Relaxed structures from a DFT study of Co substituting for Si at the coincidence interface of B20 CoSi(001) with O-terminated α-quartz SiO2(0001)

They can include metastable forms and reference structures, such as a clean host or a free molecule. Learned potentials proposed many of the starting structures, and made any amorphous part.

A periodic cell (Co82O84Si115, net moment 22.4 μB), relaxed in r2SCAN with the first 53 atoms held:
281
Lattice="8.7644 0 0 -4.3822 17.5288 0 0.4487 0.4788 22.386" pbc="T T T"
Si 4.961 2.106 0.055
Si 5.24 7.024 0.192
Co 1.742 8.999 0.379
Si 0.798 11.449 0.407
Si 0.875 2.585 0.453
Si -3.545 15.672 0.505
Si 0.904 15.664 0.513
Co 1.72 0.313 0.612
Co 6.08 4.742 0.554
Co 1.71 4.808 0.555
Si 0.775 6.864 0.585
Co 6.117 9.206 0.722
Co 1.696 13.531 0.729
Co 6.09 0.322 0.773
Co -2.66 13.545 0.801
Si -0.496 4.602 1.247
Si 8.269 0.207 1.279
Si -0.508 8.976 1.32
Si 3.877 13.313 1.329
Si 3.868 0.141 1.441
Co 3.057 2.437 1.383
Si 3.843 4.599 1.356
Co -1.408 6.84 1.446
Co 3.075 6.915 1.446
Si 3.875 9.056 1.356
Co -1.292 11.284 1.366
Si -0.504 13.457 1.439
Co 7.423 2.461 1.516
Co 2.893 11.208 1.535
Co -1.381 15.606 1.588
Co 3.031 15.618 1.562
Si 5.923 9.866 20.24
Si 1.779 1.91 20.289
Si 1.935 6.838 20.293
Si 1.665 12.05 20.29
Si -2.712 14.77 20.303
Si 1.408 17.558 20.334
Si 5.902 5.007 20.362
O 5.599 11.293 20.96
O 2.257 5.487 21.055
O 2.32 0.68 21.152
O 5.605 1.396 21.216
O 0.958 2.953 21.24
O -2.026 13.551 21.185
O 5.63 6.295 21.336
O 5.339 15.816 21.296
O 1.158 16.252 21.252
O 1.503 8 21.426
O 6.083 8.739 21.401
O 1.635 10.843 21.438
O 1.351 13.187 21.415
O 6.093 3.86 21.544
Si -2.283 12.115 22.076
Co 0.825 1.561 2.694
Si 1.702 3.793 2.692
Si 6.041 3.767 2.702
Co 0.804 5.94 2.73
Co 5.182 5.914 2.695
Si 1.687 8.184 2.711
Si 6.028 8.15 2.744
Co 0.749 10.271 2.708
Co 5.188 1.578 2.756
Co 5.187 10.327 2.798
Si -2.75 12.504 2.773
Si 1.651 12.551 2.807
Co 0.8 14.72 2.838
Co 5.154 14.7 2.802
Si -2.725 16.939 2.79
Si 1.69 16.936 2.818
Si -1.343 5.941 3.541
Si 3.055 5.968 3.544
Si -1.372 10.352 3.538
Si 3.037 1.593 3.554
Si 7.446 1.583 3.574
Co -0.404 3.721 3.62
Co 3.919 3.709 3.628
Si 3.032 10.332 3.58
Si -1.36 14.731 3.637
Si 3.044 14.73 3.633
Co -0.457 8.1 3.665
Co 3.934 8.095 3.653
Co -0.476 12.454 3.682
Co 3.896 12.464 3.693
Co -0.449 16.868 3.713
Co 3.946 16.888 3.681
Co 1.751 0.283 4.94
Co 6.127 0.281 4.946
Co 6.117 4.627 4.88
Co 1.751 4.656 4.891
Si 0.862 6.787 4.949
Si 5.234 6.753 4.946
Co 6.121 9.027 4.913
Co 1.703 9.056 4.908
Co -2.632 13.386 4.944
Si 0.868 2.397 4.956
Si 5.242 2.402 4.96
Si 0.837 11.169 5.008
Si 5.24 11.17 4.992
Co 1.747 13.399 4.975
Si -3.534 15.551 5.003
Si 0.878 15.567 5.044
Si -0.523 4.581 5.744
Si 3.869 0.215 5.845
Si 8.246 0.207 5.829
Co 3.007 2.431 5.845
Co 7.375 2.447 5.814
Si 3.879 4.569 5.768
Co -1.397 6.843 5.802
Co 2.981 6.81 5.844
Si 3.838 8.95 5.782
Si -0.547 9.007 5.83
Si -0.469 13.391 5.786
Si 3.879 13.355 5.819
Co -1.389 15.647 5.827
Co -1.378 11.231 5.888
Co 2.953 11.209 5.88
Co 2.999 15.618 5.873
Co 0.794 1.531 7.095
Co 5.204 1.504 7.096
Co 0.798 5.882 7.062
Co 5.179 5.89 7.085
Co 5.12 10.247 7.096
Co 5.175 14.691 7.136
Si 1.692 3.729 7.151
Si 6.079 3.722 7.199
Si 1.668 8.139 7.163
Si 6.072 8.164 7.162
Co 0.764 10.283 7.157
Si -2.697 12.482 7.223
Co 0.865 14.716 7.189
Si -2.707 16.93 7.23
Si 1.703 12.524 7.344
Si 1.676 16.946 7.329
Si -1.367 14.67 7.794
Si 7.404 1.532 7.963
Co 3.932 3.706 7.974
Co -0.424 3.764 7.956
Si 3.025 5.928 7.963
Si 7.436 5.967 7.963
Co -0.443 8.043 7.955
Si 2.988 10.311 7.995
Co 3.94 12.458 7.998
Co -0.432 12.66 7.989
Si 3.033 14.704 7.958
Si 3.149 1.575 8.053
Co 3.882 8.048 8.054
Co 3.914 16.931 8.087
Co -0.499 16.815 8.255
Co -1.403 10.653 8.512
Co 1.705 0.422 9.273
Co 1.692 4.62 9.292
Co 6.144 4.678 9.25
Co 6.021 8.919 9.252
Co -2.705 13.437 9.313
Si 5.271 6.763 9.38
Co 1.727 8.947 9.372
Si 5.242 11.081 9.421
Si 0.688 2.416 9.537
Si 0.805 6.796 9.482
Co 0.783 11.282 9.536
Co 1.783 16.002 9.459
Co 5.486 0.839 9.641
Co 2.032 13.412 9.581
Si -2.475 15.738 9.641
Co -0.229 14.525 9.753
Co 7.171 2.648 9.853
Si 4.013 4.698 9.948
Co 4.145 15.14 9.851
Si -0.519 9.057 9.962
Co 3.038 11.075 10.068
Co 3.03 2.486 10.225
Si -0.514 4.709 10.206
Co -1.338 6.944 10.15
Si 3.977 8.991 10.203
Si 3.292 17.691 10.202
Co 2.948 6.672 10.251
Si -1.09 12.342 10.355
Si -0.814 17.648 10.524
Si 4.16 12.957 10.575
Si 1.671 14.784 11.313
Si 5.714 2.153 11.425
Si 1.873 5.098 11.449
Si 1.622 10.003 11.44
O 3.97 8 11.619
O 3.834 17.69 11.781
O 0.19 4.926 11.927
O 4.272 2.81 11.997
O 7.085 6.761 12.023
O -1.354 12.057 11.964
O 0.193 14.85 12.084
O -1.114 17.065 12.058
O 0.118 9.959 12.168
O 4.395 12.865 12.21
O 2.646 14.796 12.623
O 6.496 1.856 12.844
O 2.515 4.527 12.833
O 2.436 9.647 12.835
Si -0.711 5.963 12.964
Si 7.861 0.995 13.127
Si 3.579 8.549 13.121
Si -0.61 11.117 13.053
Si -0.464 15.977 13.072
Si 3.672 13.765 13.334
Si 3.636 3.489 13.354
O 0.332 1.937 13.607
O 0.44 6.831 13.693
O 4.827 9.244 13.831
O 0.447 12.008 13.883
O 7.345 4.981 14.03
O 3.002 7.355 14.038
O -1.477 15.2 14.044
O 0.62 16.764 13.957
O 4.771 4.274 14.147
O -1.581 10.341 14.052
O 4.75 14.672 14.08
O 2.905 2.338 14.201
O 3.13 17.52 14.341
O 2.922 12.797 14.374
Si 1.432 2.003 14.804
Si 1.601 7.031 14.794
Si 6.016 9.595 14.853
Si 6.129 4.534 14.986
Si 1.571 12.222 15.027
Si -2.674 14.613 14.95
Si 1.761 17.056 15.06
O 1.496 0.555 15.492
O 6.546 8.228 15.537
O -2.4 13.098 15.464
O 1.795 5.685 15.641
O 6.536 3.167 15.728
O 1.933 10.813 15.715
O 1.198 8.262 15.754
O 2.097 15.69 15.843
O 1.084 3.148 15.888
O 5.819 5.713 16.041
O 5.518 10.622 15.998
O 5.622 0.694 16.057
O 1.031 13.28 16.131
O -2.918 15.528 16.244
Si 1.474 9.578 16.639
Si 5.874 12.071 16.626
Si 1.416 4.515 16.686
Si 6.1 7.166 16.679
Si -2.997 17.06 16.732
Si 5.996 2.084 16.805
Si 1.471 14.644 16.899
O 4.519 12.591 17.33
O 4.727 7.68 17.351
O 0.102 9.985 17.383
O 4.692 2.687 17.531
O 0.082 4.913 17.503
O 4.365 17.24 17.515
O 0.164 15.313 17.557
O 2.691 4.379 17.662
O 2.643 9.291 17.706
O -1.691 11.922 17.709
O -1.694 17.287 17.652
O 7.282 7.04 17.774
O 7.185 1.839 17.861
O 2.607 14.311 18.001
Si 3.82 8.465 18.427
Si -0.63 10.948 18.445
Si 3.785 3.573 18.535
Si -0.665 16.36 18.48
Si 8.169 0.784 18.591
Si -0.53 5.98 18.553
Si 3.784 13.35 18.55
O 0.699 1.55 19.136
O 0.354 17.432 19.125
O 4.738 9.533 19.222
O 0.466 11.85 19.228
O 4.754 4.632 19.314
O 0.669 6.772 19.265
O 4.906 14.185 19.335
O 3.202 7.414 19.465
O -1.422 9.999 19.487
O 3.062 12.258 19.523
O -1.504 15.442 19.5
O 3.051 2.634 19.59
O 7.315 5.185 19.625
O 2.918 17.566 19.733

A periodic cell (Co82O84Si115, net moment 5.9 μB), relaxed in r2SCAN with the first 53 atoms held:
281
Lattice="8.7644 0 0 -4.3822 17.5288 0 0.4487 0.4788 22.386" pbc="T T T"
Si 4.961 2.106 0.055
Si 5.24 7.024 0.192
Co 1.742 8.999 0.379
Si 0.798 11.449 0.407
Si 0.875 2.585 0.453
Si -3.545 15.672 0.505
Si 0.904 15.664 0.513
Co 1.72 0.313 0.612
Co 6.08 4.742 0.554
Co 1.71 4.808 0.555
Si 0.775 6.864 0.585
Co 6.117 9.206 0.722
Co 1.696 13.531 0.729
Co 6.09 0.322 0.773
Co -2.66 13.545 0.801
Si -0.496 4.602 1.247
Si 8.269 0.207 1.279
Si -0.508 8.976 1.32
Si 3.877 13.313 1.329
Si 3.868 0.141 1.441
Co 3.057 2.437 1.383
Si 3.843 4.599 1.356
Co -1.408 6.84 1.446
Co 3.075 6.915 1.446
Si 3.875 9.056 1.356
Co -1.292 11.284 1.366
Si -0.504 13.457 1.439
Co 7.423 2.461 1.516
Co 2.893 11.208 1.535
Co -1.381 15.606 1.588
Co 3.031 15.618 1.562
Si 5.923 9.866 20.24
Si 1.779 1.91 20.289
Si 1.935 6.838 20.293
Si 1.665 12.05 20.29
Si -2.712 14.77 20.303
Si 1.408 17.558 20.334
Si 5.902 5.007 20.362
O 5.599 11.293 20.96
O 2.257 5.487 21.055
O 2.32 0.68 21.152
O 5.605 1.396 21.216
O 0.958 2.953 21.24
O -2.026 13.551 21.185
O 5.63 6.295 21.336
O 5.339 15.816 21.296
O 1.158 16.252 21.252
O 1.503 8 21.426
O 6.083 8.739 21.401
O 1.635 10.843 21.438
O 1.351 13.187 21.415
O 6.093 3.86 21.544
Si -2.283 12.115 22.076
Co 0.816 1.559 2.696
Si 1.701 3.792 2.692
Si 6.041 3.768 2.696
Co 0.809 5.939 2.724
Co 5.179 5.912 2.699
Si 1.689 8.186 2.708
Si 6.03 8.155 2.744
Co 0.751 10.274 2.711
Co 5.182 1.567 2.767
Co 5.184 10.33 2.798
Si -2.752 12.509 2.776
Si 1.649 12.553 2.807
Co 0.792 14.715 2.838
Co 5.148 14.71 2.803
Si -2.735 16.94 2.793
Si 1.686 16.93 2.812
Si -1.338 5.941 3.537
Si -1.374 10.351 3.53
Si 3.032 1.593 3.561
Si 7.441 1.588 3.58
Co -0.411 3.724 3.615
Co 3.933 3.717 3.622
Si 3.051 5.974 3.553
Si 3.031 10.339 3.583
Si -1.364 14.73 3.642
Si 3.029 14.725 3.631
Co -0.447 8.094 3.651
Co 3.934 8.105 3.652
Co -0.478 12.458 3.685
Co 3.888 12.475 3.693
Co -0.44 16.875 3.708
Co 3.92 16.877 3.703
Co 1.728 0.278 4.944
Co 6.121 0.271 4.938
Co 1.742 4.642 4.877
Co 6.115 4.632 4.87
Si 5.232 6.754 4.942
Co 6.115 9.037 4.916
Co 1.705 9.054 4.908
Si 0.864 2.402 4.961
Si 5.239 2.409 4.963
Si 0.865 6.771 4.955
Si 0.841 11.171 4.997
Si 5.224 11.176 4.986
Co -2.645 13.392 4.954
Co 1.727 13.404 4.992
Si -3.53 15.56 4.998
Si 0.855 15.555 5.044
Si -0.507 4.6 5.748
Si 3.843 0.219 5.835
Si 8.245 0.234 5.835
Co 3 2.444 5.838
Co 7.383 2.46 5.799
Si 3.87 4.585 5.757
Co -1.398 6.821 5.78
Co 2.995 6.831 5.82
Si -0.532 8.971 5.789
Si 3.84 8.961 5.792
Si -0.493 13.367 5.8
Si 3.854 13.355 5.825
Co -1.408 11.217 5.878
Co 2.946 11.215 5.9
Co -1.393 15.641 5.861
Co 2.964 15.649 5.883
Co 0.783 1.55 7.128
Co 5.163 1.52 7.077
Si 1.691 3.755 7.139
Co 0.833 5.902 7.094
Co 5.185 5.886 7.084
Si 6.052 8.107 7.13
Co 0.778 10.268 7.12
Co 5.167 10.255 7.088
Co 5.132 14.707 7.112
Si 6.082 3.727 7.195
Si 1.69 8.133 7.18
Si -2.751 12.508 7.242
Co 0.834 14.682 7.204
Si -2.754 16.93 7.238
Si 1.644 16.958 7.326
Si 1.676 12.486 7.431
Si -1.379 14.643 7.814
Si 7.355 1.587 7.947
Si 7.465 5.978 7.95
Si 3.126 1.595 8.039
Co 3.931 3.723 7.964
Co -0.421 3.782 7.958
Si 3.034 5.954 7.955
Co -0.442 8.08 7.967
Si 3.03 10.299 8.002
Co -0.546 12.527 7.984
Co 3.925 12.469 8.037
Si 3.03 14.743 7.978
Co 3.893 8.08 8.08
Si -1.331 10.392 8.083
Co 3.865 16.969 8.115
Co -0.517 16.776 8.239
Co 6.171 4.703 9.236
Co 6.134 8.944 9.2
Co 1.711 0.396 9.298
Co 1.742 4.618 9.311
Co -2.725 13.584 9.292
Si 5.296 6.786 9.37
Co 1.719 8.962 9.396
Si 0.751 2.451 9.518
Si 0.832 6.8 9.464
Co 5.354 11.134 9.508
Co 1.667 15.993 9.498
Co 5.666 0.742 9.592
Co 0.58 11.236 9.565
Co 2.095 13.476 9.553
Si -2.386 15.744 9.71
Co -0.222 14.328 9.777
Co 7.253 2.668 9.874
Si 4.046 4.717 9.934
Co 4.14 15.292 9.906
Si -0.516 9.064 10.041
Co 2.861 11.142 10.027
Co -1.315 6.941 10.148
Si 8.048 0.433 10.222
Co 3.09 2.472 10.222
Si -0.479 4.72 10.207
Co 2.98 6.714 10.248
Si 4.042 9.134 10.176
Si -1.395 12.2 10.409
Si 4.192 12.934 10.505
Si -0.705 17.632 10.488
Si 1.674 14.678 11.335
Si 5.806 2.141 11.407
Si 1.917 5.139 11.454
Si 1.602 10.03 11.469
O 4.005 8.081 11.567
O 3.944 17.707 11.845
O 0.239 4.948 11.934
O 4.329 2.767 11.961
O 7.109 6.751 12.024
O -1.016 17.049 12.027
O -1.446 12.04 12.061
O 0.218 14.789 12.126
O 4.378 12.838 12.151
O 0.132 9.976 12.253
O 2.688 14.796 12.607
O 2.581 4.517 12.805
O 2.487 9.706 12.826
O 6.536 1.837 12.852
Si -0.669 5.976 12.968
Si 3.629 8.598 13.086
Si -0.608 11.144 13.114
Si -0.404 15.968 13.077
Si 7.915 1.014 13.173
Si 3.7 3.471 13.317
Si 3.712 13.748 13.299
O 0.36 1.99 13.641
O 0.485 6.86 13.676
O 4.892 9.277 13.793
O 0.472 12.068 13.878
O 0.69 16.758 13.947
O 3.043 7.402 14.002
O 4.821 14.648 14.003
O 4.843 4.262 14.091
O 7.405 5.003 14.057
O -1.432 15.239 14.073
O 2.956 2.342 14.184
O -1.51 10.364 14.173
O 2.963 12.81 14.369
O 3.183 17.542 14.387
Si 1.486 2.037 14.814
Si 1.648 7.069 14.773
Si 6.03 9.614 14.878
Si -2.648 14.626 14.938
Si 6.167 4.543 14.978
Si 1.602 12.253 15.022
Si 1.799 17.073 15.075
O 1.536 0.589 15.5
O -2.384 13.117 15.479
O 1.845 5.726 15.629
O 6.531 8.237 15.559
O 6.561 3.181 15.736
O 1.231 8.293 15.734
O 1.942 10.842 15.715
O 1.153 3.187 15.892
O 2.129 15.717 15.875
O 5.814 5.717 16.026
O 5.484 10.64 16.004
O 5.629 0.714 16.052
O 1.064 13.309 16.128
O -2.955 15.552 16.212
Si 1.484 9.603 16.633
Si 5.868 12.085 16.629
Si 1.447 4.566 16.68
Si 6.084 7.163 16.685
Si -3.003 17.078 16.721
Si 5.995 2.104 16.807
Si 1.484 14.666 16.913
O 4.704 7.671 17.348
O 4.513 12.616 17.326
O 0.105 9.994 17.376
O 4.678 2.711 17.509
O 0.093 4.953 17.473
O 4.353 17.272 17.492
O 0.162 15.325 17.55
O 2.699 4.432 17.685
O 2.644 9.312 17.71
O -1.699 11.919 17.713
O -1.709 17.277 17.661
O 7.26 7.04 17.788
O 7.167 1.858 17.883
O 2.599 14.327 18.032
Si 3.814 8.471 18.425
Si -0.631 10.948 18.444
Si 3.781 3.587 18.532
Si -0.669 16.361 18.483
Si 8.161 0.795 18.59
Si -0.534 5.985 18.55
Si 3.78 13.358 18.557
O 0.693 1.55 19.141
O 0.348 17.436 19.129
O 4.743 9.531 19.217
O 0.466 11.851 19.228
O 4.754 4.633 19.32
O 0.663 6.774 19.271
O 4.906 14.187 19.339
O 3.196 7.423 19.465
O -1.42 9.998 19.488
O 3.063 12.257 19.524
O -1.498 15.436 19.503
O 3.044 2.634 19.574
O 7.316 5.175 19.617
O 2.915 17.561 19.726

A periodic cell (Co82O84Si115, net moment 26.8 μB), relaxed in r2SCAN with the first 53 atoms held:
281
Lattice="8.7644 0 0 -4.3822 17.5288 0 0.4487 0.4788 22.386" pbc="T T T"
Si 4.961 2.106 0.055
Si 5.24 7.024 0.192
Co 1.742 8.999 0.379
Si 0.798 11.449 0.407
Si 0.875 2.585 0.453
Si -3.545 15.672 0.505
Si 0.904 15.664 0.513
Co 1.72 0.313 0.612
Co 6.08 4.742 0.554
Co 1.71 4.808 0.555
Si 0.775 6.864 0.585
Co 6.117 9.206 0.722
Co 1.696 13.531 0.729
Co 6.09 0.322 0.773
Co -2.66 13.545 0.801
Si -0.496 4.602 1.247
Si 8.269 0.207 1.279
Si -0.508 8.976 1.32
Si 3.877 13.313 1.329
Si 3.868 0.141 1.441
Co 3.057 2.437 1.383
Si 3.843 4.599 1.356
Co -1.408 6.84 1.446
Co 3.075 6.915 1.446
Si 3.875 9.056 1.356
Co -1.292 11.284 1.366
Si -0.504 13.457 1.439
Co 7.423 2.461 1.516
Co 2.893 11.208 1.535
Co -1.381 15.606 1.588
Co 3.031 15.618 1.562
Si 5.923 9.866 20.24
Si 1.779 1.91 20.289
Si 1.935 6.838 20.293
Si 1.665 12.05 20.29
Si -2.712 14.77 20.303
Si 1.408 17.558 20.334
Si 5.902 5.007 20.362
O 5.599 11.293 20.96
O 2.257 5.487 21.055
O 2.32 0.68 21.152
O 5.605 1.396 21.216
O 0.958 2.953 21.24
O -2.026 13.551 21.185
O 5.63 6.295 21.336
O 5.339 15.816 21.296
O 1.158 16.252 21.252
O 1.503 8 21.426
O 6.083 8.739 21.401
O 1.635 10.843 21.438
O 1.351 13.187 21.415
O 6.093 3.86 21.544
Si -2.283 12.115 22.076
Co 0.818 1.559 2.694
Si 1.7 3.785 2.696
Si 6.04 3.767 2.703
Co 0.804 5.919 2.733
Co 5.184 5.922 2.682
Si 1.686 8.166 2.707
Si 6.035 8.155 2.738
Co 0.771 10.272 2.671
Co 5.184 1.567 2.77
Co 5.18 10.326 2.798
Si -2.741 12.505 2.771
Si 1.657 12.553 2.799
Co 5.144 14.693 2.802
Si -2.725 16.944 2.786
Si 1.689 16.933 2.811
Co 0.789 14.704 2.854
Si -1.342 5.948 3.546
Si 3.058 5.964 3.546
Si -1.369 10.339 3.536
Si 3.034 1.584 3.561
Si 7.441 1.579 3.573
Co -0.414 3.718 3.625
Co 3.919 3.702 3.621
Co -0.434 8.095 3.634
Co 3.941 8.102 3.64
Si 3.035 10.339 3.581
Si -1.362 14.728 3.642
Si 3.033 14.732 3.633
Co -0.454 12.46 3.671
Co 3.908 12.483 3.712
Co -0.435 16.868 3.71
Co 3.935 16.877 3.682
Co 1.727 0.271 4.936
Co 6.113 0.277 4.945
Co 1.746 4.626 4.874
Co 6.122 4.628 4.879
Si 5.25 6.755 4.94
Co 1.714 9.041 4.89
Co 6.088 9.01 4.901
Co -2.673 13.409 4.936
Si 0.863 2.392 4.956
Si 5.236 2.408 4.958
Si 0.855 6.759 4.959
Si 0.831 11.152 4.984
Si 5.239 11.164 4.988
Co 1.718 13.393 4.961
Si -3.55 15.558 5.018
Si 0.843 15.553 5.066
Si 3.834 0.204 5.843
Si 8.244 0.202 5.824
Co 3.002 2.439 5.841
Co 7.374 2.439 5.806
Si -0.514 4.59 5.76
Si 3.874 4.578 5.753
Co -1.384 6.804 5.821
Co 2.995 6.822 5.801
Si -0.541 8.965 5.768
Si 3.853 8.951 5.779
Co -1.393 11.206 5.838
Si -0.51 13.354 5.81
Si 3.852 13.369 5.832
Co -1.406 15.618 5.849
Co 2.936 11.232 5.871
Co 2.969 15.616 5.879
Co 0.778 1.534 7.104
Co 5.18 1.503 7.074
Co 0.827 5.881 7.101
Co 5.179 5.892 7.073
Si 6.044 8.121 7.118
Co 0.811 10.229 7.097
Co 5.126 10.278 7.103
Si 1.687 3.731 7.153
Si 6.078 3.73 7.175
Si 1.682 8.104 7.169
Si -2.744 12.52 7.19
Co 0.809 14.68 7.212
Co 5.143 14.701 7.165
Si -2.734 16.927 7.232
Si 1.632 16.925 7.324
Si 1.643 12.48 7.399
Si -1.405 14.626 7.822
Si 7.374 1.504 7.929
Si 3.038 5.955 7.937
Si 3.13 1.577 8.043
Co -0.447 3.747 7.953
Co 3.942 3.698 7.952
Co -0.454 8.091 7.973
Si 2.985 10.28 7.969
Si -1.284 10.398 7.999
Co 3.905 12.461 8.006
Co -0.555 12.552 8.024
Si 2.981 14.69 7.961
Si -1.26 5.952 8.062
Co 3.89 8.081 8.055
Co 3.884 16.918 8.088
Co -0.541 16.794 8.24
Co 6.108 4.682 9.206
Co 6.113 9.059 9.168
Co 1.673 0.433 9.277
Co 1.817 4.616 9.283
Si 5.297 6.805 9.326
Co 1.705 8.921 9.393
Co -2.734 13.383 9.355
Si 0.707 2.485 9.537
Si 0.795 6.731 9.458
Si 5.217 11.117 9.459
Co 0.658 11.152 9.523
Co 1.749 16.026 9.486
Co 5.484 0.775 9.64
Co 1.958 13.411 9.583
Si -2.544 15.728 9.642
Co 7.128 2.634 9.797
Co -0.268 14.539 9.776
Si 4.027 4.73 9.933
Co 4.087 15.102 9.853
Si -0.544 9.183 10.009
Co 2.945 11.081 10.009
Co 3.089 2.462 10.222
Co -0.495 4.659 10.229
Co 2.976 6.726 10.222
Co -1.377 7.087 10.221
Si 4 9.043 10.162
Si 3.361 17.702 10.195
Si -1.042 12.375 10.416
Si -0.853 17.6 10.506
Si 4.064 12.935 10.587
Si 1.662 14.761 11.331
Si 5.754 2.16 11.41
Si 1.906 5.16 11.455
Si 1.621 10.04 11.467
O 4.041 8.082 11.593
O 3.866 17.701 11.782
O 4.301 2.765 11.987
O 7.15 6.758 12.019
O -1.303 12.102 12.029
O 0.342 5.023 12.054
O 0.193 14.883 12.102
O -1.122 17.081 12.067
O 4.319 12.807 12.217
O 0.178 9.982 12.296
O 2.645 14.793 12.636
O 6.548 1.883 12.824
O 2.678 4.608 12.783
O 2.533 9.748 12.817
Si -0.615 6.013 12.994
Si 7.905 1.018 13.125
Si 3.646 8.62 13.1
Si -0.551 11.172 13.125
Si -0.438 16.022 13.092
Si 3.712 3.513 13.334
Si 3.694 13.779 13.339
O 0.375 1.964 13.591
O 0.434 6.987 13.747
O 4.917 9.28 13.806
O 0.52 12.087 13.91
O 0.666 16.834 13.93
O 3.032 7.438 14.011
O 4.84 14.691 13.97
O 4.882 4.261 14.105
O 7.423 5.049 14.07
O -1.409 15.258 14.116
O 2.935 2.407 14.199
O -1.52 10.431 14.153
O 3.171 17.554 14.348
O 2.987 12.88 14.469
Si 1.465 2.059 14.797
Si 1.645 7.109 14.8
Si 6.051 9.651 14.883
Si -2.654 14.655 14.944
Si 6.193 4.58 14.993
Si 1.624 12.279 15.075
Si 1.79 17.107 15.058
O 1.536 0.617 15.499
O -2.399 13.147 15.486
O 1.837 5.732 15.606
O 6.566 8.287 15.581
O 1.976 10.861 15.749
O 6.593 3.229 15.771
O 1.276 8.306 15.807
O 2.094 15.736 15.847
O 1.094 3.207 15.869
O 5.654 0.754 16.044
O 5.814 5.765 16.021
O 5.49 10.669 16.007
O 1.05 13.317 16.178
O -2.984 15.58 16.211
Si 5.857 12.115 16.636
Si 1.425 4.578 16.662
Si 6.084 7.207 16.689
Si 1.493 9.637 16.675
Si -3.017 17.106 16.719
Si 6.004 2.139 16.815
Si 1.475 14.698 16.918
O 4.688 7.72 17.324
O 4.494 12.639 17.321
O 0.09 10.039 17.364
O 4.671 2.731 17.499
O 0.077 4.988 17.455
O 4.332 17.306 17.474
O 0.154 15.356 17.551
O 2.675 4.425 17.671
O -1.719 11.953 17.732
O -1.729 17.294 17.669
O 7.236 7.066 17.816
O 2.623 9.36 17.785
O 7.152 1.885 17.914
O 2.606 14.377 18.03
Si 3.803 8.484 18.435
Si -0.646 10.975 18.447
Si 3.768 3.598 18.526
Si -0.682 16.381 18.489
Si 8.151 0.811 18.594
Si -0.544 6.003 18.552
Si 3.769 13.384 18.553
O 0.69 1.55 19.145
O 0.338 17.451 19.136
O 4.737 9.53 19.233
O 0.455 11.863 19.238
O 4.746 4.639 19.321
O 0.658 6.779 19.277
O 4.905 14.194 19.339
O 3.198 7.409 19.456
O -1.426 10.004 19.479
O 3.052 12.277 19.511
O -1.501 15.443 19.504
O 3.039 2.639 19.569
O 7.314 5.174 19.614
O 2.913 17.558 19.724
